Relaxed structures from a DFT study of interstitial F in amorphous InGaZnO4 of low density (5.24 g/cm³)

They can include metastable forms and reference structures, such as a clean host or a free molecule. Learned potentials proposed many of the starting structures, and made any amorphous part.

A periodic cell (FGa24In24O96Zn24, charge -1), relaxed in r2SCAN:
169
Lattice="13.1051 0 0 0 13.1051 0 0 0 13.1051" pbc="T T T"
Zn 5.022 1.815 0.149
Zn 10.724 4.539 0.121
O 5.725 12.651 0.082
Ga 9.698 7.638 0.157
O 5.162 4.102 0.309
O 1.312 5.463 0.292
O 0.241 10.451 0.345
O 11.456 8.093 0.363
O 9.335 5.881 0.528
In 2.532 7.146 0.595
Zn 7.604 10.169 0.577
Ga 4.68 11.059 0.562
O 5.739 9.516 0.683
Zn 12.431 12.092 0.712
O 3.212 1.335 0.752
O 2.861 11.314 0.876
O 10.828 0.102 1.012
O 6.643 6.655 1.155
O 8.785 8.791 1.247
O 8.176 11.91 1.305
O 6.364 2.004 1.575
O 10.214 3.228 1.588
Ga 0.499 4.338 1.569
O 12.013 5.408 1.744
In 1.542 0.795 1.824
O 0.336 2.525 1.944
Ga 8.117 5.955 1.909
Zn 5.499 8.014 1.867
Ga 5.612 3.711 2.019
O 1.306 8.232 2.008
Zn 1.405 10.331 2.025
Zn 11.616 1.89 2.123
In 12.543 7.433 2.082
In 6.509 13.002 2.179
O 3.787 7.01 2.278
Ga 9.578 12.685 2.347
In 8.411 2.636 2.452
O 7.269 4.391 2.539
O 5.078 11.481 2.48
O 0.3 12.17 2.52
Zn 9.957 9.34 2.598
O 8.258 0.724 3.13
O 1.278 5.022 3.186
In 10.773 4.681 3.33
O 4.412 3.8 3.368
Zn 3.209 5.375 3.442
O 9.181 6.196 3.385
O 11.402 8.447 3.444
O 10.167 11.199 3.385
O 2.486 0.638 3.644
O 10.908 0.782 3.555
O 2.524 10.238 3.627
O 5.563 8.565 3.822
In 3.296 8.367 3.883
In 3.645 12.074 3.921
Zn 5.894 10.414 4.009
O 5.4 0.594 4.056
O 9.217 3.443 4.248
O 7.356 11.583 4.229
In 12.179 12.34 4.174
O 12.066 3.298 4.287
O 8.724 8.881 4.401
Ga 0.44 4.313 4.713
Zn 8.124 4.951 4.723
Ga 8.892 10.716 4.699
O 11.759 5.921 4.825
In 4.669 2.367 4.92
Zn 7.04 7.935 4.947
O 3.329 6.628 4.97
In 10.317 7.493 5.006
Zn 10.534 2.063 5.059
Ga 1.752 1.328 5.194
O 1.92 3.162 5.188
In 7.184 0.365 5.273
O 6.697 6.037 5.4
O 4.499 10.903 5.424
O 0.261 0.427 5.595
O 9.091 0.842 6.018
O 6.666 2.392 5.956
Zn 4.789 5.928 5.965
O 11.593 11.693 5.995
O 3.337 1.037 6.133
O 9.374 5.896 6.178
O 4.292 3.977 6.314
O 8.914 10.996 6.484
O 0.431 4.703 6.58
In 11.278 4.887 6.629
O 10.482 3.02 6.826
Ga 2.415 3.991 6.855
O 7.412 8.328 6.95
O 10.479 8.579 6.925
Zn 10.034 12.519 6.908
O 6.311 12.622 6.999
Ga 4.901 11.436 7.088
Ga 12.875 12.575 7.195
In 8.558 2.494 7.304
In 7.708 6.221 7.406
Ga 8.858 9.412 7.406
Zn 5.72 3.361 7.472
O 2.642 5.557 7.788
O 5.416 6.528 7.828
O 0.243 10.887 7.843
Ga 2.882 0.882 7.931
In 12.163 9.28 7.947
O 7.408 4.197 8.09
O 11.323 0.028 8.246
O 2.316 2.693 8.247
Zn 0.652 5.948 8.178
O 0.519 7.856 8.25
Zn 5.667 8.373 8.172
O 1.214 0.152 8.289
O 5.364 10.19 8.339
O 4.005 12.547 8.351
Ga 6.106 0.368 8.607
O 5.031 1.901 8.623
O 11.51 5.657 8.554
O 7.809 1.105 8.727
Ga 3.989 5.905 8.954
O 8.482 10.096 9.054
O 12.391 2.814 9.161
O 8.632 6.627 9.294
F 2.803 10.045 9.326
Zn 1.282 11.54 9.348
Ga 11.298 1.382 9.43
Ga 1.048 3.127 9.514
O 9.784 2.564 9.645
Zn 11.025 4.117 9.712
O 4.925 4.533 9.769
O 3.481 7.423 9.822
O 11.117 9.053 9.823
Zn 6.707 10.445 9.779
O 1.025 4.921 9.912
Zn 7.044 4.666 9.977
In 10.772 6.997 9.994
In 1.544 8.276 10.021
Zn 4.125 11.588 10.083
O 6.289 8.466 10.246
O 6.1 12.391 10.16
Ga 5.107 2.78 10.268
Ga 8.278 1.783 10.381
Ga 7.676 7.363 10.691
O 0.609 10.136 10.651
O 6.913 2.907 10.839
In 9.512 10.136 10.792
O 2.398 12.296 10.862
O 1.232 2.243 11.107
O 12.918 7.394 11.09
O 11.478 0.972 11.238
O 10.982 5.301 11.292
O 4.392 1.677 11.448
In 4.477 8.476 11.4
O 6.976 5.865 11.474
O 9.195 8.07 11.523
O 8.462 0.463 11.655
In 0.067 5.392 11.677
O 4.329 10.529 11.726
O 7.663 10.724 11.715
Ga 6.983 12.448 11.849
In 2.531 0.889 11.964
In 12.279 9.351 11.955
Ga 12.807 1.893 12.13
O 2.361 8.544 12.122
O 10.827 11.019 12.054
In 2.025 10.659 12.19
Zn 10.234 12.916 12.26
O 4.376 6.841 12.631
O 12.456 3.597 12.757
Ga 5.775 5.725 12.873
O 0.519 0.478 13.058

A periodic cell (FGa24In24O96Zn24, charge -1), relaxed in HSE06:
169
Lattice="13.1051 0 0 0 13.1051 0 0 0 13.1051" pbc="T T T"
Zn 4.993 1.879 0.143
Zn 10.743 4.534 0.134
Ga 9.681 7.644 0.15
O 5.724 12.634 0.063
O 5.14 4.112 0.346
O 1.337 5.48 0.293
O 11.428 8.119 0.338
O 0.239 10.472 0.312
O 9.347 5.888 0.541
Ga 4.683 11.061 0.545
In 2.525 7.179 0.601
Zn 7.587 10.157 0.565
O 3.219 1.287 0.733
O 5.728 9.525 0.7
Zn 12.449 12.111 0.742
O 2.868 11.268 0.86
O 10.788 13.079 0.981
O 6.619 6.627 1.191
O 8.77 8.781 1.245
O 8.116 11.884 1.32
O 6.363 2.009 1.558
O 10.259 3.264 1.632
Ga 0.559 4.413 1.615
In 1.558 0.817 1.817
O 12.046 5.44 1.762
O 0.443 2.595 1.92
Ga 8.117 5.946 1.902
Zn 5.491 8.019 1.867
O 1.26 8.253 1.942
Ga 5.638 3.705 2.039
In 12.513 7.478 2.038
Zn 1.417 10.319 2.006
In 6.496 13.031 2.156
O 3.757 7.069 2.299
Ga 9.555 12.649 2.294
Zn 11.749 2.109 2.4
In 8.462 2.632 2.447
O 7.307 4.364 2.517
O 5.068 11.519 2.479
O 0.331 12.185 2.532
Zn 9.92 9.337 2.618
O 8.28 0.727 3.08
O 1.302 5.065 3.238
In 10.758 4.749 3.329
O 4.446 3.823 3.392
O 9.161 6.216 3.386
O 11.376 8.422 3.433
O 10.153 11.206 3.379
Zn 3.235 5.416 3.463
O 2.501 0.642 3.635
O 10.938 0.814 3.557
O 2.531 10.223 3.631
O 5.587 8.598 3.83
In 3.362 8.402 3.935
In 3.621 12.063 3.899
O 5.426 0.623 4.049
Zn 5.898 10.459 3.991
O 12.08 3.318 4.192
O 9.232 3.466 4.239
In 12.185 12.368 4.153
O 7.372 11.6 4.255
O 8.737 8.898 4.422
Ga 0.425 4.343 4.732
Zn 8.133 4.965 4.725
Ga 8.907 10.736 4.711
O 11.735 5.91 4.85
In 4.7 2.371 4.923
O 3.369 6.667 4.992
In 10.323 7.507 5.021
Zn 7.052 7.937 4.95
Zn 10.486 2.064 5.062
Ga 1.765 1.331 5.181
O 1.882 3.167 5.213
In 7.175 0.366 5.273
O 6.702 6.038 5.408
O 4.492 10.937 5.412
O 0.291 0.41 5.579
O 9.07 0.847 6.016
O 6.674 2.39 5.962
Zn 4.798 5.912 5.985
O 11.582 11.73 5.955
O 3.34 1.065 6.127
O 9.368 5.921 6.183
O 4.296 3.959 6.316
O 8.933 10.99 6.495
O 0.376 4.699 6.587
In 11.247 4.903 6.658
O 10.453 3.041 6.804
Ga 2.432 3.947 6.866
O 10.492 8.582 6.917
Zn 10.033 12.53 6.907
O 7.423 8.312 6.954
O 6.308 12.627 6.997
Ga 4.899 11.444 7.082
Ga 12.863 12.554 7.172
In 8.549 2.489 7.308
In 7.703 6.212 7.406
Ga 8.867 9.402 7.395
Zn 5.726 3.352 7.482
O 2.641 5.512 7.79
O 5.408 6.529 7.833
O 0.186 10.86 7.832
Ga 2.858 0.852 7.909
In 12.169 9.226 7.974
O 7.419 4.193 8.08
O 11.328 0.035 8.234
Zn 0.66 5.923 8.176
Zn 5.686 8.376 8.165
O 1.21 0.103 8.259
O 2.304 2.659 8.254
O 0.532 7.829 8.264
O 5.365 10.192 8.318
O 3.995 12.545 8.337
Ga 6.123 0.364 8.605
O 5.059 1.893 8.63
O 11.468 5.647 8.572
O 7.822 1.103 8.726
Ga 3.987 5.893 8.949
O 8.471 10.059 9.044
O 12.393 2.797 9.156
O 8.581 6.578 9.316
F 2.797 10.027 9.304
Zn 1.27 11.503 9.324
Ga 11.309 1.365 9.441
Ga 1.042 3.11 9.524
O 9.797 2.543 9.664
Zn 11.04 4.095 9.738
O 4.935 4.522 9.744
O 3.456 7.383 9.843
O 11.097 8.984 9.812
Zn 6.7 10.439 9.773
O 1.007 4.9 9.919
Zn 7.056 4.662 9.984
In 10.724 6.96 10.01
In 1.535 8.25 10.039
Zn 4.113 11.584 10.072
O 6.099 12.386 10.148
O 6.264 8.454 10.242
Ga 5.12 2.776 10.259
Ga 8.287 1.77 10.383
O 0.612 10.108 10.636
Ga 7.637 7.347 10.7
O 6.925 2.9 10.832
In 9.494 10.09 10.768
O 2.39 12.284 10.864
O 1.224 2.218 11.104
O 12.944 7.387 11.125
O 11.496 0.954 11.24
O 10.985 5.306 11.299
O 4.361 1.721 11.447
In 4.455 8.466 11.385
O 6.942 5.861 11.495
O 9.158 8.048 11.519
O 8.458 0.441 11.641
In 0.076 5.39 11.686
O 4.335 10.512 11.705
O 7.663 10.711 11.698
Ga 6.982 12.431 11.839
In 12.279 9.358 11.942
In 2.527 0.88 11.952
O 10.826 10.982 11.959
Ga 12.804 1.894 12.145
O 2.369 8.55 12.114
In 2.022 10.651 12.176
Zn 10.244 12.876 12.233
O 12.449 3.604 12.719
O 4.375 6.872 12.662
Ga 5.749 5.728 12.894
O 0.526 0.5 13.08
